Relaxed structures from a DFT study of H on N's site at the threading edge (a-type) dislocation in GaN (P63mc)

They can include metastable forms and reference structures, such as a clean host or a free molecule. Learned potentials proposed many of the starting structures, and made any amorphous part.

The defect in the dipole's cell (Ga340HN339, charge -2), relaxed in r2SCAN:
680
Lattice="27.1054 0 -0.0001 1.511 27.6512 -0.0001 0 0 10.3674" pbc="T T T"
Ga 17.976 9.807 0
Ga 21.074 9.777 0.003
Ga 24.161 9.855 0.006
Ga 27.193 10.041 0.006
Ga 11.896 10.121 -0.001
Ga 3.011 10.37 0
Ga 19.521 12.555 0.002
Ga 22.574 12.582 0.007
Ga 25.591 12.761 0.009
Ga 1.444 13.052 0.006
Ga 10.524 13.114 0
Ga 4.451 13.259 0.005
Ga 7.513 13.278 0.003
Ga 24.034 15.465 0.016
Ga 26.985 15.764 0.009
Ga 2.898 15.968 0.009
Ga 5.968 16.049 0.006
Ga 9.042 16.007 0.003
Ga 19.602 18.085 0.016
Ga 22.472 18.157 0.016
Ga 25.355 18.485 0.008
Ga 1.29 18.683 0.012
Ga 10.61 18.742 0
Ga 4.385 18.792 0.008
Ga 7.505 18.811 0.004
Ga 23.407 21.118 0.018
Ga 26.602 21.348 0.015
Ga 2.695 21.494 0.006
Ga 5.903 21.559 0.002
Ga 21.082 23.636 0.005
Ga 24.58 23.919 0.01
Ga 27.973 24.113 0.004
Ga 4.208 24.25 0
Ga 26.151 26.667 0.001
Ga 2.451 26.849 0
N 17.978 9.818 1.945
N 21.077 9.785 1.947
N 24.167 9.864 1.949
N 14.907 9.951 1.946
N 11.879 10.139 1.944
N 27.209 10.054 1.949
N 3.035 10.373 1.929
N 8.943 10.412 1.926
N 5.988 10.646 1.905
N 19.525 12.567 1.938
N 22.57 12.59 1.942
N 16.501 12.702 1.939
N 25.581 12.775 1.948
N 13.506 12.908 1.942
N 1.436 13.063 1.945
N 10.531 13.128 1.939
N 4.438 13.288 1.936
N 7.526 13.307 1.934
N 21.033 15.304 1.918
N 18.042 15.429 1.926
N 24.025 15.473 1.949
N 15.076 15.674 1.938
N 12.082 15.87 1.94
N 2.888 15.984 1.947
N 9.055 16.023 1.942
N 5.969 16.062 1.945
N 19.571 18.122 1.912
N 22.492 18.121 1.937
N 16.674 18.425 1.922
N 13.671 18.612 1.937
N 7.508 18.815 1.948
N 10.614 18.75 1.943
N 18.555 21.126 1.908
N 15.461 21.292 1.938
N 12.297 21.444 1.945
N 17.501 23.87 1.949
N 19.525 1.523 1.959
N 16.197 1.58 1.958
N 22.86 1.571 1.962
N 12.822 1.742 1.957
N 26.253 1.729 1.962
N 2.562 1.914 1.964
N 9.425 1.924 1.96
N 5.997 2.089 1.969
N 17.886 4.275 1.956
N 21.165 4.263 1.957
N 24.471 4.337 1.959
N 14.593 4.368 1.956
N 0.727 4.499 1.962
N 11.249 4.533 1.959
N 4.165 4.71 1.969
N 7.824 4.726 1.968
N 19.525 7.011 1.953
N 22.732 7.034 1.954
N 16.327 7.073 1.952
N 25.952 7.148 1.956
N 13.125 7.21 1.953
N 2.09 7.363 1.954
N 9.896 7.41 1.951
N 5.212 7.795 1.954
N 6.78 7.804 1.954
N 26.977 15.778 1.951
N 25.374 18.495 1.953
N 1.295 18.691 1.953
N 4.388 18.796 1.951
N 23.511 21.172 1.969
N 26.615 21.343 1.97
N 2.699 21.483 1.959
N 5.905 21.549 1.955
N 9.108 21.535 1.951
N 21.039 23.613 1.978
N 24.585 23.898 1.976
N 14.125 24.058 1.95
N 27.977 24.085 1.965
N 4.209 24.226 1.961
N 10.802 24.21 1.953
N 7.508 24.269 1.957
N 19.354 26.444 1.963
N 22.722 26.447 1.967
N 15.94 26.628 1.955
N 26.152 26.636 1.965
N 2.451 26.818 1.963
N 12.553 26.812 1.955
N 5.835 26.97 1.963
N 9.18 26.969 1.96
Ga 19.924 19.957 2.486
Ga 22.16 19.959 2.473
Ga 17.855 0.658 2.584
Ga 21.196 0.659 2.587
Ga 14.476 0.819 2.584
Ga 24.59 0.821 2.591
Ga 0.892 1.003 2.592
Ga 11.087 1.002 2.586
Ga 4.31 1.175 2.587
Ga 7.682 1.175 2.585
Ga 16.222 3.427 2.586
Ga 19.523 3.369 2.588
Ga 22.831 3.415 2.589
Ga 12.886 3.581 2.586
Ga 26.185 3.564 2.591
Ga 2.482 3.752 2.594
Ga 9.502 3.766 2.59
Ga 5.996 3.967 2.594
Ga 17.911 6.115 2.59
Ga 21.135 6.102 2.591
Ga 14.69 6.209 2.588
Ga 24.372 6.174 2.592
Ga 0.526 6.33 2.592
Ga 11.453 6.37 2.587
Ga 3.816 6.527 2.593
Ga 8.178 6.546 2.591
Ga 19.521 8.846 2.594
Ga 16.404 8.911 2.593
Ga 22.648 8.868 2.596
Ga 13.325 9.049 2.593
Ga 25.754 8.98 2.599
Ga 1.698 9.183 2.601
Ga 10.292 9.237 2.596
Ga 4.61 9.547 2.593
Ga 7.378 9.562 2.591
Ga 17.98 11.648 2.593
Ga 21.057 11.612 2.596
Ga 24.129 11.694 2.599
Ga 14.944 11.792 2.592
Ga 27.15 11.894 2.6
Ga 11.944 11.987 2.592
Ga 3.006 12.192 2.598
Ga 8.971 12.231 2.594
Ga 5.987 12.399 2.597
Ga 19.513 14.383 2.589
Ga 22.573 14.407 2.596
Ga 16.495 14.534 2.587
Ga 25.584 14.607 2.603
Ga 13.517 14.754 2.588
Ga 1.438 14.895 2.6
Ga 10.524 14.959 2.592
Ga 4.446 15.092 2.6
Ga 7.505 15.111 2.597
Ga 21.047 17.098 2.578
Ga 18.045 17.247 2.57
Ga 24.022 17.296 2.607
Ga 15.113 17.52 2.582
Ga 26.943 17.618 2.602
Ga 12.103 17.709 2.588
Ga 2.866 17.808 2.601
Ga 9.046 17.849 2.593
Ga 5.952 17.884 2.597
Ga 16.945 20.247 2.571
Ga 25.114 20.313 2.617
Ga 13.833 20.448 2.58
Ga 1.14 20.517 2.602
Ga 4.318 20.626 2.596
Ga 7.503 20.647 2.591
Ga 10.679 20.584 2.586
Ga 19.16 22.913 2.556
Ga 22.939 22.919 2.606
Ga 15.748 23.117 2.572
Ga 26.34 23.159 2.595
Ga 2.575 23.314 2.592
Ga 12.423 23.279 2.58
Ga 5.869 23.386 2.589
Ga 9.141 23.373 2.585
Ga 21.039 25.524 2.581
Ga 17.6 25.709 2.578
Ga 24.484 25.727 2.594
Ga 14.203 25.895 2.581
Ga 27.896 25.915 2.593
Ga 4.173 26.067 2.59
Ga 7.507 26.115 2.586
Ga 10.835 26.054 2.583
N 14.475 0.845 4.548
N 11.088 1.026 4.55
N 16.223 3.447 4.547
N 19.523 3.389 4.549
N 12.895 3.599 4.547
N 17.915 6.123 4.543
N 21.129 6.112 4.545
N 14.714 6.213 4.541
N 24.347 6.182 4.545
N 0.445 6.326 4.542
N 11.537 6.362 4.538
N 3.559 6.492 4.522
N 8.439 6.511 4.521
N 19.517 8.843 4.539
N 16.406 8.904 4.537
N 22.642 8.865 4.54
N 13.343 9.037 4.535
N 25.738 8.971 4.54
N 1.659 9.168 4.536
N 10.333 9.219 4.532
N 4.537 9.537 4.505
N 7.452 9.552 4.504
N 17.969 11.631 4.532
N 21.056 11.598 4.535
N 24.137 11.677 4.538
N 14.937 11.777 4.533
N 27.155 11.881 4.54
N 11.94 11.97 4.535
N 3.002 12.188 4.529
N 8.977 12.227 4.526
N 5.987 12.365 4.517
N 19.5 14.352 4.522
N 22.586 14.374 4.529
N 16.489 14.52 4.526
N 25.589 14.597 4.541
N 13.51 14.736 4.532
N 1.444 14.884 4.54
N 10.517 14.947 4.533
N 4.452 15.075 4.534
N 7.497 15.094 4.532
N 21.046 17.013 4.494
N 18.067 17.235 4.497
N 23.989 17.293 4.538
N 15.133 17.505 4.527
N 26.925 17.605 4.546
N 12.108 17.696 4.534
N 2.86 17.797 4.544
N 9.043 17.837 4.538
N 5.949 17.875 4.541
N 21.811 19.872 4.545
N 17.098 20.235 4.521
N 13.883 20.438 4.537
N 7.501 20.646 4.545
N 10.692 20.579 4.542
N 19.192 22.937 4.53
N 15.77 23.121 4.541
N 12.43 23.286 4.543
N 9.142 23.38 4.547
N 17.602 25.733 4.547
N 14.205 25.914 4.546
N 10.832 26.074 4.549
N 17.851 0.686 4.552
N 21.2 0.688 4.555
N 24.588 0.85 4.554
N 0.889 1.031 4.555
N 4.313 1.206 4.558
N 7.678 1.205 4.556
N 22.829 3.438 4.55
N 26.175 3.585 4.551
N 2.466 3.768 4.558
N 9.518 3.779 4.555
N 5.996 4.03 4.569
N 20.241 19.86 4.575
N 24.949 20.298 4.572
N 28.194 20.512 4.557
N 4.302 20.625 4.55
N 22.874 22.944 4.578
N 26.315 23.167 4.561
N 2.566 23.326 4.555
N 5.866 23.396 4.55
N 21.037 25.562 4.56
N 24.477 25.748 4.561
N 27.891 25.938 4.557
N 4.174 26.09 4.555
N 7.506 26.132 4.551
Ga 4.883 7.71 5.089
Ga 7.11 7.723 5.088
Ga 19.637 18.069 5.142
Ga 18.787 21.136 5.116
Ga 19.524 1.541 5.177
Ga 16.194 1.601 5.175
Ga 22.861 1.594 5.18
Ga 12.824 1.762 5.176
Ga 26.249 1.752 5.181
Ga 2.556 1.935 5.18
Ga 9.429 1.944 5.176
Ga 5.996 2.123 5.176
Ga 17.886 4.283 5.178
Ga 21.163 4.273 5.179
Ga 24.464 4.349 5.179
Ga 14.598 4.376 5.175
Ga 0.708 4.506 5.177
Ga 11.268 4.537 5.172
Ga 4.12 4.73 5.182
Ga 7.869 4.746 5.18
Ga 19.524 7.009 5.181
Ga 22.719 7.033 5.182
Ga 16.337 7.069 5.179
Ga 25.908 7.144 5.182
Ga 13.17 7.202 5.176
Ga 1.944 7.349 5.182
Ga 10.044 7.393 5.178
Ga 17.975 9.805 5.184
Ga 21.074 9.774 5.187
Ga 14.911 9.937 5.182
Ga 24.163 9.852 5.19
Ga 27.192 10.044 5.19
Ga 11.896 10.122 5.183
Ga 3.011 10.371 5.184
Ga 8.969 10.407 5.181
Ga 5.989 10.568 5.172
Ga 19.519 12.546 5.186
Ga 22.579 12.571 5.192
Ga 16.494 12.688 5.182
Ga 25.587 12.767 5.192
Ga 13.498 12.888 5.181
Ga 1.442 13.055 5.19
Ga 10.525 13.115 5.184
Ga 4.45 13.26 5.189
Ga 7.513 13.279 5.186
Ga 21.039 15.262 5.191
Ga 18.047 15.416 5.178
Ga 24.018 15.474 5.195
Ga 15.071 15.656 5.177
Ga 26.981 15.768 5.195
Ga 12.074 15.855 5.183
Ga 2.895 15.969 5.193
Ga 5.967 16.05 5.19
Ga 9.043 16.008 5.187
Ga 22.415 18.129 5.205
Ga 16.717 18.407 5.173
Ga 25.332 18.478 5.21
Ga 13.688 18.599 5.178
Ga 1.274 18.68 5.198
Ga 10.616 18.742 5.184
Ga 4.378 18.792 5.192
Ga 7.504 18.811 5.188
Ga 23.206 21.12 5.225
Ga 15.547 21.287 5.166
Ga 26.513 21.334 5.193
Ga 12.324 21.446 5.175
Ga 2.663 21.488 5.189
Ga 9.112 21.541 5.181
Ga 5.894 21.557 5.185
Ga 21.046 23.684 5.187
Ga 17.517 23.894 5.173
Ga 24.558 23.906 5.194
Ga 14.134 24.076 5.172
Ga 27.958 24.101 5.188
Ga 4.202 24.245 5.184
Ga 10.804 24.228 5.176
Ga 7.506 24.287 5.18
Ga 19.352 26.478 5.174
Ga 22.724 26.481 5.181
Ga 15.941 26.655 5.175
Ga 26.145 26.661 5.185
Ga 2.447 26.843 5.183
Ga 12.553 26.837 5.176
Ga 5.837 26.996 5.18
Ga 9.176 26.994 5.177
N 19.525 1.522 7.143
N 16.198 1.58 7.142
N 22.859 1.569 7.146
N 12.823 1.741 7.141
N 26.252 1.727 7.145
N 2.561 1.913 7.147
N 9.425 1.924 7.144
N 17.886 4.275 7.14
N 21.165 4.263 7.141
N 24.47 4.336 7.143
N 14.593 4.368 7.14
N 0.727 4.498 7.146
N 11.249 4.533 7.142
N 19.526 7.011 7.137
N 22.732 7.034 7.138
N 16.327 7.073 7.136
N 25.952 7.148 7.14
N 13.125 7.21 7.136
N 2.09 7.363 7.138
N 9.896 7.41 7.135
N 5.211 7.795 7.137
N 6.78 7.804 7.137
N 17.978 9.818 7.13
N 21.076 9.784 7.131
N 24.167 9.864 7.133
N 14.907 9.951 7.129
N 11.879 10.139 7.128
N 27.209 10.055 7.132
N 3.035 10.374 7.113
N 8.943 10.413 7.11
N 5.988 10.646 7.088
N 19.524 12.566 7.122
N 22.57 12.59 7.127
N 16.501 12.702 7.123
N 25.58 12.777 7.131
N 13.506 12.908 7.126
N 1.435 13.064 7.128
N 10.531 13.128 7.123
N 4.437 13.288 7.119
N 7.525 13.307 7.117
N 21.032 15.302 7.114
N 18.042 15.431 7.111
N 24.02 15.476 7.124
N 15.075 15.674 7.12
N 26.975 15.78 7.135
N 12.081 15.871 7.124
N 2.887 15.985 7.131
N 9.054 16.024 7.126
N 5.969 16.062 7.129
N 19.562 18.102 7.063
N 22.474 18.141 7.116
N 16.675 18.424 7.109
N 25.365 18.493 7.143
N 13.67 18.612 7.12
N 1.289 18.69 7.137
N 4.385 18.796 7.135
N 7.507 18.815 7.131
N 10.614 18.75 7.127
N 18.558 21.135 7.067
N 23.434 21.142 7.148
N 15.467 21.292 7.113
N 26.597 21.341 7.135
N 12.299 21.444 7.126
N 2.692 21.482 7.139
N 5.903 21.549 7.137
N 9.108 21.534 7.133
N 17.504 23.867 7.14
N 14.125 24.057 7.133
N 27.974 24.082 7.147
N 4.207 24.224 7.144
N 10.802 24.209 7.137
N 7.508 24.269 7.141
N 19.353 26.444 7.146
N 15.941 26.627 7.14
N 26.15 26.633 7.149
N 2.45 26.816 7.146
N 12.553 26.812 7.139
N 5.834 26.97 7.146
N 9.18 26.969 7.144
N 5.996 2.089 7.152
N 4.165 4.71 7.153
N 7.824 4.726 7.152
N 21.027 23.608 7.165
N 24.58 23.888 7.157
N 22.719 26.444 7.153
Ga 19.979 19.958 7.362
Ga 16.95 20.249 7.742
Ga 17.855 0.657 7.769
Ga 21.195 0.656 7.772
Ga 14.476 0.818 7.768
Ga 24.589 0.819 7.774
Ga 0.891 1.002 7.775
Ga 11.087 1.002 7.769
Ga 4.31 1.174 7.771
Ga 7.681 1.175 7.769
Ga 16.222 3.427 7.77
Ga 19.523 3.369 7.772
Ga 22.831 3.414 7.773
Ga 12.887 3.581 7.77
Ga 26.185 3.563 7.774
Ga 2.482 3.751 7.778
Ga 9.502 3.766 7.774
Ga 5.996 3.967 7.777
Ga 17.911 6.115 7.773
Ga 21.135 6.101 7.775
Ga 14.69 6.208 7.772
Ga 24.372 6.173 7.776
Ga 0.526 6.33 7.776
Ga 11.453 6.37 7.771
Ga 3.816 6.527 7.776
Ga 8.178 6.546 7.775
Ga 19.521 8.846 7.778
Ga 16.404 8.911 7.777
Ga 22.648 8.868 7.78
Ga 13.325 9.049 7.777
Ga 25.754 8.98 7.783
Ga 1.698 9.184 7.784
Ga 10.292 9.237 7.779
Ga 4.61 9.547 7.777
Ga 7.378 9.562 7.775
Ga 17.98 11.647 7.777
Ga 21.057 11.611 7.78
Ga 24.129 11.694 7.784
Ga 14.944 11.792 7.775
Ga 27.149 11.895 7.783
Ga 11.944 11.987 7.775
Ga 3.006 12.193 7.782
Ga 8.971 12.231 7.777
Ga 5.986 12.4 7.78
Ga 19.509 14.382 7.775
Ga 22.574 14.408 7.782
Ga 16.494 14.534 7.769
Ga 25.58 14.61 7.785
Ga 13.517 14.754 7.771
Ga 1.437 14.895 7.785
Ga 10.524 14.959 7.776
Ga 4.445 15.092 7.784
Ga 7.504 15.112 7.781
Ga 21.033 17.104 7.763
Ga 18.047 17.251 7.76
Ga 24.006 17.297 7.795
Ga 15.111 17.52 7.764
Ga 26.939 17.619 7.792
Ga 12.102 17.71 7.771
Ga 2.863 17.809 7.785
Ga 9.046 17.849 7.777
Ga 5.951 17.885 7.781
Ga 25.098 20.319 7.791
Ga 13.835 20.448 7.757
Ga 1.131 20.519 7.779
Ga 4.315 20.627 7.777
Ga 7.502 20.648 7.773
Ga 10.679 20.584 7.768
Ga 19.155 22.892 7.761
Ga 22.936 22.913 7.799
Ga 15.748 23.116 7.754
Ga 26.34 23.156 7.78
Ga 2.574 23.313 7.775
Ga 12.423 23.279 7.762
Ga 5.869 23.386 7.773
Ga 9.141 23.373 7.769
Ga 21.034 25.517 7.77
Ga 17.602 25.705 7.762
Ga 24.482 25.721 7.776
Ga 14.203 25.894 7.764
Ga 27.895 25.914 7.775
Ga 4.173 26.066 7.773
Ga 7.507 26.115 7.77
Ga 10.835 26.054 7.767
Ga 22.175 19.922 7.93
N 17.852 0.675 9.737
N 21.198 0.682 9.739
N 14.477 0.84 9.732
N 24.59 0.854 9.737
N 0.89 1.035 9.738
N 11.088 1.027 9.733
N 4.314 1.208 9.741
N 7.678 1.206 9.739
N 16.224 3.444 9.731
N 19.522 3.387 9.733
N 22.828 3.437 9.734
N 12.896 3.598 9.731
N 26.175 3.587 9.735
N 2.467 3.77 9.741
N 9.519 3.78 9.739
N 17.916 6.123 9.727
N 21.128 6.111 9.728
N 14.715 6.212 9.725
N 24.346 6.182 9.728
N 0.444 6.327 9.726
N 11.538 6.361 9.722
N 3.559 6.492 9.706
N 8.439 6.511 9.704
N 19.518 8.844 9.723
N 16.407 8.905 9.721
N 22.641 8.866 9.724
N 13.343 9.036 9.719
N 25.737 8.972 9.723
N 1.66 9.166 9.719
N 10.333 9.218 9.716
N 4.538 9.536 9.689
N 7.452 9.551 9.688
N 17.972 11.636 9.717
N 21.055 11.602 9.719
N 24.133 11.681 9.723
N 14.937 11.776 9.717
N 27.158 11.875 9.723
N 11.939 11.968 9.719
N 3.003 12.187 9.713
N 8.976 12.226 9.71
N 5.988 12.364 9.7
N 19.503 14.366 9.707
N 22.579 14.393 9.715
N 16.484 14.519 9.708
N 25.599 14.583 9.723
N 13.506 14.732 9.716
N 1.449 14.88 9.723
N 10.515 14.945 9.716
N 4.455 15.073 9.718
N 7.498 15.092 9.715
N 21.027 17.087 9.685
N 18.053 17.239 9.691
N 24.028 17.258 9.719
N 15.112 17.496 9.708
N 26.949 17.598 9.732
N 12.099 17.692 9.717
N 2.872 17.794 9.727
N 9.041 17.835 9.721
N 5.953 17.873 9.724
N 16.974 20.236 9.698
N 25.128 20.317 9.738
N 13.843 20.436 9.716
N 1.148 20.516 9.735
N 4.321 20.625 9.731
N 7.503 20.645 9.728
N 10.68 20.578 9.723
N 19.187 22.838 9.733
N 15.752 23.121 9.725
N 26.343 23.18 9.748
N 2.578 23.331 9.739
N 12.424 23.288 9.727
N 5.87 23.398 9.734
N 9.141 23.382 9.73
N 21.037 25.531 9.747
N 17.608 25.714 9.731
N 24.487 25.757 9.742
N 14.203 25.917 9.729
N 27.898 25.947 9.739
N 4.177 26.094 9.738
N 7.507 26.134 9.734
N 10.832 26.076 9.733
N 5.997 4.03 9.753
N 22.184 19.878 9.797
N 22.931 22.951 9.763
H 19.598 19.723 9.852
Ga 4.884 7.709 10.273
Ga 7.11 7.722 10.272
Ga 18.619 21.078 10.349
Ga 19.524 1.537 10.361
Ga 16.197 1.597 10.359
Ga 22.86 1.593 10.363
Ga 12.825 1.76 10.359
Ga 26.25 1.754 10.365
Ga 2.557 1.938 10.364
Ga 9.429 1.944 10.36
Ga 5.997 2.124 10.36
Ga 17.886 4.282 10.361
Ga 21.162 4.272 10.363
Ga 24.463 4.349 10.362
Ga 14.599 4.375 10.358
Ga 0.708 4.508 10.36
Ga 11.269 4.536 10.356
Ga 4.121 4.731 10.365
Ga 7.869 4.746 10.364
Ga 19.524 7.01 10.365
Ga 22.718 7.034 10.366
Ga 16.338 7.069 10.362
Ga 25.907 7.145 10.365
Ga 13.171 7.201 10.36
Ga 1.944 7.349 10.365
Ga 10.045 7.392 10.362
Ga 14.911 9.936 10.366
Ga 8.969 10.406 10.364
Ga 5.989 10.567 10.355
Ga 16.493 12.687 10.366
Ga 13.497 12.886 10.365
Ga 21.035 15.301 10.364
Ga 18.039 15.416 10.361
Ga 15.064 15.651 10.362
Ga 12.071 15.853 10.366
Ga 16.682 18.403 10.353
Ga 13.673 18.597 10.362
Ga 15.48 21.294 10.352
Ga 12.303 21.449 10.36
Ga 9.108 21.542 10.365
Ga 17.509 23.875 10.354
Ga 14.126 24.081 10.357
Ga 10.801 24.231 10.36
Ga 7.508 24.289 10.364
Ga 19.357 26.463 10.359
Ga 22.726 26.472 10.362
Ga 15.943 26.649 10.358
Ga 12.552 26.839 10.359
Ga 5.838 26.999 10.363
Ga 9.176 26.995 10.361
